Relaxed structures: Pnma Ca3SiO(100) on F-43m GaP(110)

1 cell of Ca3SiO(100) on 3 of GaP(110), with [001] along [1-1-2]; the film is strained by +0.4% and +0.1% in the plane and +0.1% along its normal. The learned potential PET-MAD placed the film on the substrate, for up to three pairs of terminations. DFT then relaxed up to 6 Å on each side of the interface, with the rest of the substrate held and the rest of the film rigid, and the same atoms of each slab alone.

The strained slab of Pnma Ca3SiO(100) alone (42 Ca, 14 O and 14 Si atoms), relaxed in r2SCAN+rVV10:
70
Lattice="3.8427 5.4344 0 -7.6854 5.4344 0 0 0 35.84" pbc="T T F"
Ca 2.975 5.016 6.76
Ca -0.894 7.753 6.76
Ca -5.291 5.582 7.928
O 0.273 1.194 7.969
Ca -1.544 2.73 8
O -3.596 3.93 7.97
Si 0.451 5.551 8.145
Si -3.412 8.239 8.165
Ca 1.357 2.871 9.413
Ca -2.376 5.511 9.413
Ca 3.433 5.521 9.837
Ca -0.57 8.351 9.839
Si -1.522 2.758 11.264
O 2.295 4.073 11.308
Si -5.375 5.463 11.334
Ca 0.454 5.553 11.297
O -1.555 6.795 11.309
Ca -3.59 7.984 11.315
Ca 1.173 2.775 12.9
Ca -2.404 5.296 12.899
Ca 3.362 5.295 12.991
Ca -0.756 8.208 12.995
O 0.365 1.359 14.603
Ca -1.683 2.531 14.605
O -3.476 4.075 14.604
Si 0.362 5.431 14.583
Ca -5.271 5.62 14.604
Si -3.477 8.157 14.62
Ca 1.214 2.854 16.22
Ca -2.354 5.376 16.216
Ca 3.408 5.377 16.309
Ca -0.7 8.29 16.311
Si -1.554 2.722 17.901
O 2.288 4.075 17.921
Si -5.402 5.43 17.937
Ca 0.493 5.62 17.928
O -1.556 6.794 17.921
Ca -3.604 7.965 17.917
Ca 1.173 2.775 19.536
Ca -2.404 5.296 19.535
Ca 3.362 5.295 19.627
Ca -0.756 8.208 19.631
O 0.365 1.359 21.239
Ca -1.683 2.531 21.241
O -3.476 4.075 21.24
Si 0.362 5.431 21.219
Ca -5.271 5.62 21.24
Si -3.477 8.157 21.256
Ca 1.214 2.854 22.856
Ca -2.354 5.376 22.852
Ca 3.408 5.377 22.945
Ca -0.7 8.29 22.947
Si -1.576 2.696 24.479
O 2.279 4.077 24.524
Ca 0.497 5.627 24.522
O -1.558 6.79 24.523
Ca -3.575 8.017 24.548
Si -5.428 5.402 24.557
Ca 1.114 2.658 25.991
Ca -2.505 5.215 25.99
Ca 3.229 5.257 26.432
Ca -0.761 8.075 26.436
Si 0.303 5.356 27.648
Si -3.569 8.031 27.693
Ca -5.394 5.449 27.832
O 0.441 1.519 27.87
Ca -1.687 2.536 27.942
O -3.362 4.207 27.869
Ca 1.578 3.134 29.075
Ca -2.219 5.815 29.074

The interface (42 Ca, 30 Ga, 14 O, 30 P and 14 Si atoms), relaxed in r2SCAN+rVV10:
130
Lattice="3.8427 5.4344 0 -7.6854 5.4344 0 0 0 56" pbc="T T F"
P -0.006 1.202 7.351
P -3.849 6.637 7.351
P -0.006 6.637 7.351
Ga -1.927 2.338 7.951
Ga -5.77 7.773 7.951
Ga -1.927 7.773 7.951
Ga 0 0.001 9.4
Ga -3.843 5.435 9.4
Ga -0.001 5.435 9.4
P -5.766 4.078 9.486
P -1.923 4.078 9.486
P 1.919 4.078 9.486
P -0.001 1.336 11.377
Ga -1.92 2.704 11.415
P -3.843 6.77 11.377
P -0.001 6.77 11.377
Ga -5.763 8.138 11.415
Ga -1.92 8.138 11.415
Ga 0 0 13.313
P -5.764 4.076 13.313
P -1.921 4.076 13.313
P 1.921 4.076 13.313
Ga -3.843 5.434 13.313
Ga 0 5.434 13.313
P 0 1.359 15.235
Ga -1.921 2.717 15.235
Ga 1.921 2.717 15.235
P -3.843 6.793 15.235
P 0 6.793 15.235
Ga -1.921 8.152 15.235
Ga 0 0 17.156
P -5.764 4.076 17.156
P -1.921 4.076 17.156
P 1.921 4.076 17.156
Ga -3.843 5.434 17.156
Ga 0 5.434 17.156
P 0 1.359 19.077
Ga -1.921 2.717 19.077
Ga 1.921 2.717 19.077
P -3.843 6.793 19.077
P 0 6.793 19.077
Ga -1.921 8.152 19.077
Ga -0.027 0.021 21.037
P -1.91 4.116 20.963
P 1.921 4.076 20.97
Ga -3.854 5.414 20.965
Ga 0.029 5.461 21.047
P -1.937 9.502 20.993
Ga -1.845 2.708 22.806
Ga 1.792 2.703 22.849
P -3.877 6.845 22.892
Ga -1.849 8.11 22.888
P -0.022 1.249 23.012
P 0.081 6.749 23.056
Ga -3.922 5.027 24.3
P -1.897 4.094 24.821
P -1.885 9.291 24.937
P 1.645 3.621 24.963
Ga 0.113 5.405 25.198
Ca -1.025 1.522 25.724
Ga -4.016 9.502 25.898
Ca -2.314 6.867 26.308
Ca -5.672 6.544 27.18
O 0 2.268 27.634
Si 0.251 6.388 27.604
Ca -1.805 3.887 27.704
O -3.653 5.418 27.65
Si -3.713 9.101 28.118
Ca -4.708 3.754 29.034
Ca -0.888 0.971 29.19
Ca 1.098 3.623 29.172
Ca -3.035 6.495 29.479
Ca -0.005 6.339 30.849
Si -1.865 3.759 30.876
O 1.993 5.112 30.937
O -1.818 7.849 30.933
Si -5.711 6.484 30.984
Ca -3.643 9.368 31.046
Ca -0.99 1.174 32.516
Ca -4.559 3.706 32.515
Ca 1.206 3.705 32.606
Ca -2.913 6.616 32.611
O 0.076 2.407 34.219
Ca -1.711 3.948 34.221
O -3.765 5.123 34.22
Ca -5.82 6.301 34.22
Si 0.079 6.487 34.199
Si -3.771 9.198 34.236
Ca -1.051 1.108 35.836
Ca -4.618 3.632 35.832
Ca 1.144 3.633 35.925
Ca -2.972 6.536 35.927
Si -1.849 3.763 37.517
O 1.999 5.123 37.537
Ca -0.056 6.301 37.544
O -1.846 7.841 37.537
Ca -3.633 9.382 37.533
Si -5.685 6.487 37.553
Ca -0.99 1.174 39.152
Ca -4.559 3.706 39.151
Ca 1.206 3.705 39.242
Ca -2.913 6.616 39.247
Si 0.079 6.487 40.835
O 0.076 2.407 40.855
Ca -1.711 3.948 40.857
O -3.765 5.123 40.856
Ca -5.82 6.301 40.856
Si -3.771 9.198 40.872
Ca -1.051 1.108 42.471
Ca -4.618 3.632 42.468
Ca 1.144 3.633 42.561
Ca -2.972 6.536 42.563
Si -1.835 3.742 44.139
O 1.997 5.136 44.131
O -1.859 7.832 44.133
Ca -3.647 9.378 44.144
Ca -0.055 6.316 44.152
Si -5.672 6.482 44.168
Ca -4.568 3.778 45.627
Ca 1.108 3.639 45.67
Ca -1.011 1.094 45.966
Ca -2.875 6.614 46.03
Si 0.036 6.488 47.285
Si -3.776 9.259 47.289
O 0.249 2.686 47.537
Ca -1.794 3.879 47.522
O -3.954 4.892 47.519
Ca -5.79 6.407 47.524
Ca 1.415 4.316 48.709
Ca -1.254 8.688 48.688

The strained slab of Pnma Ca3SiO(100) alone (42 Ca, 14 O and 14 Si atoms), relaxed in r2SCAN+rVV10:
70
Lattice="3.8427 5.4344 0 -7.6854 5.4344 0 0 0 35.84" pbc="T T F"
Ca 2.582 5.956 6.741
Ca -2.438 7.015 6.758
O -0.09 2.153 7.923
Ca -1.77 3.827 7.93
O -3.579 5.373 7.939
Ca -5.713 6.426 7.936
Si 0.081 6.455 8.153
Si -3.74 9.214 8.158
Ca -4.676 3.679 9.432
Ca 1.132 3.749 9.487
Ca -0.901 1.168 9.777
Ca -2.924 6.45 9.818
Si -1.842 3.777 11.27
O 2.005 5.124 11.316
Ca -0.014 6.344 11.31
Si -5.687 6.514 11.295
O -1.821 7.867 11.315
Ca -3.646 9.35 11.299
Ca -0.981 1.188 12.899
Ca -4.551 3.719 12.898
Ca 1.215 3.718 12.99
Ca -2.904 6.629 12.995
O 0.084 2.42 14.603
Ca -1.703 3.961 14.605
O -3.757 5.137 14.604
Ca -5.811 6.315 14.604
Si 0.087 6.5 14.583
Si -3.763 9.211 14.62
Ca -1.043 1.121 16.219
Ca -4.609 3.645 16.216
Ca 1.153 3.647 16.309
Ca -2.963 6.549 16.311
Si -1.84 3.776 17.901
O 2.007 5.136 17.921
Ca -0.048 6.314 17.928
Si -5.676 6.5 17.937
O -1.837 7.855 17.921
Ca -3.624 9.395 17.917
Ca -0.981 1.188 19.535
Ca -4.551 3.719 19.534
Ca 1.215 3.718 19.626
Ca -2.904 6.629 19.631
O 0.084 2.42 21.239
Ca -1.703 3.961 21.241
O -3.757 5.137 21.239
Ca -5.811 6.315 21.24
Si 0.087 6.5 21.218
Si -3.763 9.211 21.256
Ca -1.043 1.121 22.855
Ca -4.609 3.645 22.852
Ca 1.153 3.647 22.945
Ca -2.963 6.549 22.947
Si -1.826 3.756 24.523
O 2.006 5.149 24.515
Ca -0.047 6.329 24.535
O -1.851 7.845 24.517
Ca -3.639 9.391 24.527
Si -5.663 6.496 24.552
Ca -4.559 3.791 26.011
Ca 1.116 3.652 26.054
Ca -1.003 1.108 26.349
Ca -2.867 6.627 26.413
Si 0.044 6.501 27.669
Si -3.767 9.273 27.673
O 0.257 2.7 27.921
Ca -1.786 3.892 27.906
O -3.945 4.905 27.903
Ca -5.782 6.42 27.908
Ca 1.423 4.329 29.092
Ca -1.246 8.701 29.072

The interface (42 Ca, 30 Ga, 14 O, 30 P and 14 Si atoms), relaxed in r2SCAN+rVV10:
130
Lattice="3.8427 5.4344 0 -7.6854 5.4344 0 0 0 56" pbc="T T F"
P -0.006 1.202 7.075
P -3.849 6.637 7.075
P -0.006 6.637 7.075
Ga -1.927 2.338 7.675
Ga -5.77 7.773 7.675
Ga -1.927 7.773 7.675
Ga 0 0.001 9.124
Ga -3.843 5.435 9.124
Ga -0.001 5.435 9.124
P -5.766 4.078 9.21
P -1.923 4.078 9.21
P 1.919 4.078 9.21
P -0.001 1.336 11.101
Ga -1.92 2.704 11.139
P -3.843 6.77 11.101
P -0.001 6.77 11.101
Ga -5.763 8.138 11.139
Ga -1.92 8.138 11.139
Ga 0 0 13.037
P -5.764 4.076 13.037
P -1.921 4.076 13.037
P 1.921 4.076 13.037
Ga -3.843 5.434 13.037
Ga 0 5.434 13.037
P 0 1.359 14.959
Ga -1.921 2.717 14.959
Ga 1.921 2.717 14.959
P -3.843 6.793 14.959
P 0 6.793 14.959
Ga -1.921 8.152 14.959
Ga 0 0 16.88
P -5.764 4.076 16.88
P -1.921 4.076 16.88
P 1.921 4.076 16.88
Ga -3.843 5.434 16.88
Ga 0 5.434 16.88
P 0 1.359 18.801
Ga -1.921 2.717 18.801
Ga 1.921 2.717 18.801
P -3.843 6.793 18.801
P 0 6.793 18.801
Ga -1.921 8.152 18.801
P -5.778 4.097 20.714
P -1.914 4.107 20.694
P 1.907 4.114 20.703
Ga 0.007 5.449 20.689
Ga -3.87 5.457 20.739
Ga -0.01 0.046 20.819
Ga -1.851 2.809 22.641
P -3.893 6.759 22.643
P 0.033 6.911 22.576
Ga -5.741 8.143 22.56
Ga -2.022 8.144 22.599
P 0.015 1.339 22.907
Ga 0.124 5.252 24.142
P -2.113 4.551 24.345
P 1.964 3.932 24.633
P -2.053 9.057 24.728
Ga -3.719 10.711 25.112
Ca -4.458 6.551 25.388
Ga -3.832 3.48 25.731
Ca -0.595 2.865 26.04
Ca -1.541 5.989 27.132
O -3.532 7.267 27.408
Ca 2.375 3.511 27.481
O 0.255 4.552 27.531
Si -7.223 6.038 27.512
Si -3.277 3.29 27.908
Ca -2.398 8.638 28.896
Ca -4.466 6.032 29.011
Ca 1.22 6.072 28.996
Ca -0.525 3.333 29.213
Ca 0.225 0.354 30.703
Si 2.271 3.258 30.718
O -5.432 4.608 30.72
O -1.586 1.881 30.767
Ca -3.435 3.379 30.85
Si -1.592 5.98 30.761
Ca -0.477 3.176 32.325
Ca -4.592 6.079 32.326
Ca 1.17 6.086 32.422
Ca -2.396 8.609 32.417
Si 0.319 0.523 34.009
Si -3.531 3.234 34.047
Ca 2.371 3.418 34.031
O 0.318 4.594 34.03
Ca -1.737 5.772 34.03
O -3.527 7.312 34.03
Ca -0.535 3.102 35.642
Ca -4.654 6.013 35.646
Ca 1.111 6.006 35.738
Ca -2.458 8.538 35.736
O -1.606 1.877 37.347
Si 2.234 3.233 37.328
Ca -3.393 3.418 37.343
O -5.447 4.593 37.348
Ca 0.184 0.337 37.355
Si -1.602 5.957 37.364
Ca -0.477 3.176 38.961
Ca -4.592 6.079 38.962
Ca 1.17 6.086 39.057
Ca -2.396 8.609 39.053
Si 0.319 0.523 40.645
Si -3.531 3.234 40.683
Ca 2.371 3.418 40.667
O 0.318 4.594 40.666
Ca -1.737 5.772 40.666
O -3.527 7.312 40.665
Ca -0.535 3.102 42.278
Ca -4.654 6.013 42.282
Ca 1.111 6.006 42.374
Ca -2.458 8.538 42.371
O -1.618 1.869 43.947
Ca -3.39 3.432 43.94
O -5.457 4.584 43.948
Si -1.63 5.926 43.941
Ca 0.216 0.383 43.983
Si 2.202 3.194 43.968
Ca 1.074 5.927 45.468
Ca -2.528 8.471 45.466
Ca -0.641 3.089 45.812
Ca -4.633 5.909 45.814
Si 0.234 0.415 47.117
Si -3.577 3.176 47.079
Ca 2.244 3.252 47.284
O 0.406 4.773 47.322
O -3.399 7.463 47.321
Ca -1.743 5.765 47.403
Ca 1.552 6.394 48.518
Ca -2.253 9.084 48.517

The strained slab of Pnma Ca3SiO(100) alone (42 Ca, 14 O and 14 Si atoms), relaxed in r2SCAN+rVV10:
70
Lattice="3.8427 5.4344 0 -7.6854 5.4344 0 0 0 35.84" pbc="T T F"
Ca -0.943 4.632 6.741
Ca -4.809 7.366 6.741
Ca 2.341 5.226 7.891
O 0.206 6.257 7.943
O -3.66 8.991 7.943
Ca -1.593 7.814 7.967
Si -3.46 5.174 8.145
Si 0.363 2.429 8.157
Ca -2.558 2.48 9.456
Ca -6.299 5.125 9.454
Ca -0.481 5.137 9.788
Ca -4.486 7.97 9.789
Ca 0.196 2.191 11.322
O -1.597 3.726 11.309
Si 2.262 5.112 11.298
Ca -3.446 5.189 11.286
O -5.444 6.445 11.308
Si -1.571 7.842 11.274
Ca -0.481 5.017 12.897
Ca -4.596 7.92 12.898
Ca -2.676 2.493 12.994
Ca -6.243 5.016 12.989
Si 0.315 2.364 14.581
Si -3.535 5.075 14.619
Ca 2.368 5.259 14.604
O 0.314 6.435 14.602
Ca -1.741 7.613 14.603
O -3.531 9.153 14.602
Ca -0.539 4.943 16.215
Ca -4.657 7.854 16.218
Ca -2.735 2.413 16.31
Ca -6.305 4.945 16.308
Ca 0.18 2.178 17.927
O -1.61 3.718 17.919
Si 2.23 5.074 17.9
Ca -3.397 5.259 17.916
O -5.451 6.434 17.92
Si -1.606 7.798 17.936
Ca -0.481 5.017 19.533
Ca -4.596 7.92 19.534
Ca -2.676 2.493 19.63
Ca -6.243 5.016 19.625
Si 0.315 2.364 21.217
Ca 2.368 5.259 21.239
O 0.314 6.435 21.238
Ca -1.741 7.613 21.238
O -3.531 9.153 21.238
Si -3.535 5.075 21.255
Ca -2.735 2.413 22.946
Ca -6.305 4.945 22.944
Ca -0.539 4.943 22.85
Ca -4.657 7.854 22.854
O -1.622 3.71 24.52
Si 2.198 5.035 24.541
Ca -3.394 5.273 24.513
O -5.461 6.425 24.52
Si -1.634 7.767 24.514
Ca 0.212 2.224 24.555
Ca -2.773 2.333 26.041
Ca -6.375 4.877 26.038
Ca -0.645 4.93 26.385
Ca -4.636 7.75 26.386
Si 0.23 2.256 27.689
Si -3.581 5.017 27.652
Ca 2.24 5.093 27.856
O 0.402 6.614 27.894
O -3.403 9.304 27.893
Ca -1.747 7.606 27.975
Ca -2.295 2.8 29.091
Ca -6.1 5.49 29.09
